Relaxed structures: amorphous Fe59Zr19Ni14W8

A learned potential made each cell by melting and quenching, and DFT then relaxed it at 0 K.

A cell of the glass, with its volume free (59 Fe, 14 Ni, 8 W and 19 Zr atoms), relaxed in r2SCAN:
100
Lattice="11.2212 0 0 0 11.2212 0 0 0 11.2212" pbc="T T T"
Fe 3.89 10.626 0.048
Ni 7.353 8.386 0.18
Fe 2.207 1.364 0.311
Zr 2.918 8.149 0.589
Fe 3.036 5.392 0.745
Ni 0.565 3.381 0.798
Fe 7.437 3.37 0.763
Fe 5.264 4.532 0.752
Zr 0.423 5.93 0.819
Ni 9.385 7.594 1.024
Ni 8.554 10.487 0.982
Fe 9.575 2.46 1.231
Fe 5.28 6.907 1.199
Fe 7.197 1.067 1.457
Fe 9.117 4.979 1.456
Zr 5.777 9.669 1.54
Ni 1.834 10.612 1.566
Ni 3.199 3.181 1.67
Zr 11.196 8.998 1.882
Fe 0.989 1.716 2.307
Fe 7.41 7.163 2.354
Fe 5.523 2.772 2.583
Fe 6.923 4.898 2.612
Zr 3.755 0.655 2.774
Fe 8.425 9.234 2.923
Fe 1.546 4.328 3.038
Zr 9.871 0.638 3.158
Fe 8.012 2.758 3.179
Fe 10.433 3.661 3.155
Zr 4.081 5.632 3.342
Fe 1.363 6.679 3.545
Zr 9.691 6.573 3.59
Fe 6.058 8.436 3.733
Zr 3.148 8.878 3.669
Fe 1.096 10.988 3.827
Zr 6.921 0.153 3.904
Fe 3.578 2.958 4.302
Ni 10.404 9.369 4.342
W 1.082 2.346 4.679
Fe 6.003 3.798 4.652
Ni 8.555 4.358 4.805
W 6.82 6.201 4.817
Fe 5.075 10.139 5.201
Ni 2.878 0.178 5.348
Fe 5.167 1.388 5.327
Fe 11.033 4.865 5.31
Fe 9.87 2.375 5.362
Fe 2.202 4.548 5.449
Fe 9.027 0.044 5.598
Ni 4.867 7.73 5.61
Ni 1.285 9.365 5.551
Zr 7.95 8.685 5.711
Fe 7.533 2.228 5.871
W 2.327 6.917 5.864
Fe 10.974 7.484 5.851
Fe 0.292 0.582 6.19
Fe 4.592 5.491 6.195
Ni 8.956 6.202 6.33
Fe 3.349 9.253 6.583
Fe 4.781 3.263 6.672
Fe 10.496 9.733 6.736
Fe 6.876 11.159 6.676
Fe 6.892 4.447 6.948
W 2.608 2.087 7.041
Fe 9.195 3.872 7.192
W 0.345 3.177 7.297
Fe 6.344 6.787 7.332
W 4.504 0.237 7.502
Fe 5.687 9.101 7.619
Ni 2.812 4.745 7.729
Fe 1.876 10.782 7.692
Zr 9.381 1.192 8.047
Fe 3.795 7.291 7.951
Fe 1.297 8.419 8.006
Zr 0.312 5.869 8.08
Fe 9.827 7.925 8.139
Fe 8.406 9.932 8.082
W 6.529 1.942 8.218
Fe 8.287 5.648 8.579
Fe 4.366 2.779 8.855
Fe 10.926 10.267 8.925
Fe 0.829 1.297 8.967
Fe 7.51 7.913 9.051
Fe 3.609 9.462 9.107
Zr 4.982 5.325 9.285
Fe 3.176 0.831 9.484
Fe 7.099 3.828 9.665
Fe 2.292 6.661 9.776
Zr 6.493 10.589 9.846
Zr 2.068 3.631 9.941
Zr 9.867 3.735 10.048
Fe 5.256 7.965 10.11
Fe 9.652 6.593 10.191
Fe 0.292 8.163 10.25
Fe 9.247 9.293 10.287
Fe 1.624 10.268 10.288
Ni 8.006 1.579 10.399
W 7.384 5.869 11.123
Zr 10.655 0.493 11.153
Zr 5.104 1.953 11.176

A cell of the glass, with its volume free (59 Fe, 14 Ni, 8 W and 19 Zr atoms), relaxed in r2SCAN:
100
Lattice="11.1825 0 0 0 11.1825 0 0 0 11.1825" pbc="T T T"
Fe 7.484 1.656 0.51
Fe 9.978 1.796 0.455
Ni 2.908 3.842 0.565
Fe 10.203 5.919 0.635
Fe 7.767 6.042 0.678
Fe 5.124 6.316 0.758
Ni 4.86 2.198 0.918
Fe 6.507 3.978 0.882
Ni 9.08 8.319 0.873
Fe 2.933 10.922 1.201
Ni 0.249 3.843 1.393
Zr 1.988 6.096 1.404
Zr 11.115 10.453 1.43
W 7.081 10.508 1.627
Fe 4.766 9.232 1.787
Fe 2.191 8.789 2.062
Fe 2.614 2.059 2.224
Zr 8.939 3.774 2.245
Fe 11.024 7.739 2.237
Fe 6.765 7.805 2.253
Fe 8.959 0.887 2.47
Fe 6.751 2.354 2.733
Fe 8.831 6.658 2.765
W 0.119 1.933 2.939
Zr 4.326 4.318 2.851
Fe 6.724 5.377 2.875
Fe 4.323 7.152 2.877
Zr 4.743 0.598 3.097
Fe 10.997 5.51 3.18
Ni 1.698 4 3.282
Fe 1.934 0.088 3.517
Zr 8.891 9.29 3.587
Fe 1.736 6.915 3.845
Ni 6.139 9.495 3.865
Fe 0.667 9.14 4.025
Fe 7.274 0.524 4.216
Ni 10.639 0.005 4.393
Fe 3.312 2.506 4.598
Zr 3.54 9.187 4.562
Fe 8.901 5.349 4.734
Fe 9.182 1.903 4.8
Fe 10.686 3.784 4.817
Fe 10.301 7.277 4.84
Zr 6.375 7.018 4.979
Zr 7.05 3.664 5.226
Ni 3.69 6.533 5.163
W 1.061 1.907 5.417
Ni 4.646 4.496 5.43
Fe 5.502 1.615 5.483
Fe 2.09 4.715 5.484
Fe 3.426 0.516 5.823
Fe 1.332 10.58 5.908
Fe 8.674 10.831 5.923
Fe 8.347 8.396 6.17
Fe 10.513 9.361 6.182
Fe 11.046 5.531 6.317
Zr 1.559 7.73 6.397
Zr 5.99 10.076 6.457
Fe 4.44 7.744 7.019
Fe 10.446 0.658 7.125
W 9.566 3.11 7.104
W 7.413 1.409 7.174
Fe 0.967 3.696 7.338
Zr 8.436 5.912 7.306
Zr 4.25 2.918 7.35
Fe 5.708 5.525 7.423
Fe 3.16 9.859 7.362
Fe 3.317 5.574 7.65
Ni 10.474 7.502 7.857
Fe 6.72 7.931 8.027
Zr 1.789 1.074 8.108
Fe 0.754 9.72 8.235
Fe 4.654 0.448 8.274
Fe 7.078 3.659 8.271
Fe 1.178 6.014 8.469
Zr 9.082 9.616 8.606
Ni 2.673 8.014 8.861
Fe 10.288 5.128 8.961
Fe 4.831 9.355 9.027
Fe 10.912 2.725 9.244
Fe 2.361 3.684 9.19
Fe 4.791 6.932 9.336
Fe 6.834 10.849 9.31
W 8.791 1.396 9.378
Fe 6.141 1.949 9.695
Fe 6.893 5.824 9.656
Ni 10.987 0.049 9.825
Fe 9.023 6.976 9.923
Zr 4.82 4.269 10.027
Fe 2.549 10.355 9.996
Fe 3.677 1.732 10.054
Ni 2.81 6.005 10.227
W 8.568 3.927 10.268
Fe 0.702 4.684 10.52
Zr 0.436 7.997 10.453
Zr 6.713 8.435 10.795
Zr 1.349 1.759 11.144
Fe 3.58 8.355 11.129
Ni 8.847 10.706 11.14
W 5.091 11.038 11.076

A cell of the glass, with its volume free (59 Fe, 14 Ni, 8 W and 19 Zr atoms), relaxed in r2SCAN:
100
Lattice="11.1998 0 0 0 11.1998 0 0 0 11.1998" pbc="T T T"
Zr 7.647 9.365 0.004
Fe 4.776 2.307 0.058
W 2.47 8.884 0.119
Fe 3.289 0.063 0.196
Ni 10.192 2.761 0.22
Ni 1.553 6.535 0.474
Zr 7.829 1.286 0.735
W 10.5 5.092 0.755
Zr 10.629 7.964 0.938
Zr 3.053 4.397 1.083
Fe 3.919 6.994 1.095
Fe 0.653 10.152 1.095
Fe 6.254 7.63 1.262
Fe 4.86 9.677 1.368
Zr 0.722 1.483 1.498
Fe 6.379 3.463 1.496
Fe 7.961 5.813 1.513
Fe 3.282 1.856 1.787
Fe 9.61 10.47 1.838
Fe 5.256 0.74 2.141
Fe 8.848 3.553 2.145
Ni 5.363 5.53 2.443
Ni 8.59 8.354 2.413
Fe 2.648 10.482 2.452
Fe 1.037 5.825 2.656
Fe 2.169 8.081 2.671
Fe 11.065 3.662 2.941
Fe 9.714 1.329 3.218
Fe 4.711 7.973 3.184
Ni 2.107 3.44 3.277
Zr 7.024 10.33 3.335
Ni 7.281 2.041 3.392
Fe 6.981 7.026 3.472
Fe 11.153 8.706 3.523
Ni 0.459 11.077 3.5
Fe 7.301 4.593 3.59
Zr 9.853 6.128 3.639
Zr 4.868 3.088 3.74
W 3.184 5.739 3.838
Fe 2.798 1.179 3.96
Fe 4.368 10.493 4.088
Fe 9.459 10.207 4.237
W 9.346 3.434 4.83
Fe 8.345 8.181 4.883
Fe 0.834 4.564 5.149
W 1.284 7.039 5.087
W 0.743 1.97 5.206
Fe 3.614 8.033 5.246
Ni 5.987 8.497 5.216
Fe 8.523 1.136 5.282
Fe 5.928 1.044 5.517
Fe 3 3.557 5.505
Zr 5.533 5.832 5.49
Zr 1.856 10.107 5.462
Ni 6.949 3.328 5.562
Fe 8.171 5.824 5.63
Fe 10.597 0.01 5.961
Zr 10.345 8.367 6.348
W 3.391 1.122 6.401
Fe 4.839 10.065 6.395
Fe 10.254 5.186 6.607
Fe 3.048 5.749 6.62
Zr 7.735 10.291 6.665
W 10.244 2.53 7.121
Fe 7.387 7.57 7.097
Fe 2.335 8.027 7.22
Zr 4.933 3.252 7.323
Fe 7.606 1.828 7.406
Fe 4.816 7.838 7.531
Ni 0.796 6.263 7.636
Fe 1.118 0.667 7.696
Zr 1.668 3.581 7.827
Fe 5.603 0.582 7.981
Zr 7.761 4.612 8.087
Fe 5.227 5.709 8.243
Fe 9.941 0.089 8.277
Fe 9.42 6.773 8.32
Fe 6.155 9.506 8.706
Zr 3.336 10.06 8.682
Ni 8.77 9.03 8.853
Ni 3.587 1.462 8.969
Zr 0.337 8.963 9.103
Fe 10.24 4.357 9.236
Fe 7.687 0.158 9.318
Fe 6.797 7.248 9.32
Fe 8.92 2.196 9.427
Zr 2.931 6.447 9.476
Fe 0.105 1.997 9.552
Fe 6.456 2.457 9.594
Ni 3.775 3.936 9.631
Fe 0.038 6.416 9.813
Fe 1.162 11.185 10.117
Fe 5.516 0.042 10.449
Ni 1.197 4.275 10.44
Fe 8.734 6.426 10.525
Fe 4.866 8.406 10.45
Fe 2.304 2.228 10.612
Fe 9.972 11.093 10.703
Zr 5.781 5.298 10.842
Fe 8.157 4.009 10.922

A cell of the glass, with its volume free (59 Fe, 14 Ni, 8 W and 19 Zr atoms), relaxed in r2SCAN:
100
Lattice="11.1949 0 0 0 11.1949 0 0 0 11.1949" pbc="T T T"
Fe 6.196 3.075 0.121
Fe 3.617 9.512 0.065
Fe 6.802 5.696 0.46
Fe 0.072 3.162 0.565
Fe 1.581 8.385 0.587
Zr 8.787 3.723 0.684
Ni 7.617 8.198 0.723
Fe 3.893 2.515 0.849
W 7.396 1.107 0.937
Fe 1.572 1.402 0.852
Fe 10.083 0.868 1.08
W 11.182 5.765 1.298
Zr 10.074 8.535 1.433
Fe 5.81 9.858 1.418
Zr 3.102 6.301 1.515
Ni 3.55 0.083 1.559
Fe 5.113 4.565 1.628
Fe 1.943 3.741 1.908
Fe 8.568 6.1 2.123
Zr 1.192 10.437 2.401
Fe 8.017 10.361 2.356
Fe 3.653 8.794 2.526
Fe 0.133 1.923 2.858
Zr 5.965 7.087 2.878
Fe 1.259 7.762 2.887
Zr 5.423 1.331 2.988
Fe 8.494 1.655 3.022
Fe 10.291 4.126 2.982
Fe 2.675 1.677 3.129
Zr 7.003 3.923 3.292
Ni 10.04 11.099 3.412
Fe 3.738 4.443 3.508
Fe 1.308 5.417 3.531
Fe 10.283 6.704 3.569
Fe 8.404 8.306 3.597
Fe 6.228 9.781 3.888
Fe 3.6 10.699 3.985
Ni 3.197 6.796 4.238
Ni 10.779 9.045 4.4
W 1.479 3.188 4.649
Ni 8.074 5.82 4.588
Fe 2.069 9.058 4.78
Fe 4.493 8.569 5.006
Zr 9.647 2.499 5.15
Fe 7.053 1.762 5.246
Fe 10.805 5.014 5.18
Fe 0.884 7.105 5.246
Zr 0.816 0.397 5.322
W 4.629 3.174 5.311
Fe 5.274 5.811 5.299
Fe 6.871 7.931 5.477
Zr 8.593 10.456 5.541
Fe 5.39 0.087 5.673
Fe 3.344 1.142 5.656
Fe 2.54 5.034 5.879
W 9.486 7.332 5.953
Fe 7.044 3.987 6.123
Fe 3.176 10.125 6.626
Fe 0.342 3.443 6.907
Fe 9.252 4.661 6.946
Fe 7.305 6.178 7.031
Fe 5.646 9.335 6.998
Zr 2.86 7.363 7.15
Fe 0.253 6.052 7.282
Zr 11.121 9.157 7.285
Fe 5.776 2.253 7.357
Fe 4.812 4.692 7.417
Ni 6.993 0.127 7.467
Fe 10.667 1.223 7.644
Fe 8.418 2.143 7.553
Zr 2.736 2.644 7.692
Fe 7.994 8.63 7.676
Fe 1.65 0.157 8.02
Fe 4.57 0.278 8.171
W 5.437 7.127 8.276
Fe 9.326 6.586 8.44
Ni 2.101 5.111 8.462
Fe 8.991 10.911 8.603
Ni 4.21 9.178 8.941
Zr 7.278 4.322 9.007
Fe 1.993 9.313 9.109
Zr 10.704 4.229 9.315
Fe 6.965 1.47 9.526
Fe 4.723 2.448 9.501
Fe 0.575 1.742 9.75
Fe 7.311 7.081 9.675
Zr 0.351 7.248 9.813
Ni 9.191 8.626 9.832
Zr 6.52 9.861 9.798
Ni 3.018 7.201 9.916
Fe 9.338 1.727 9.996
W 2.967 0.579 10.116
Zr 4.388 4.96 10.144
Fe 2.344 3.158 10.351
Zr 0.138 10.466 10.376
Ni 1.661 5.27 10.84
Ni 9.197 6.332 10.954
Ni 5.221 0.573 11.102
W 5.218 7.567 11.099
Fe 8.677 10.53 11.103
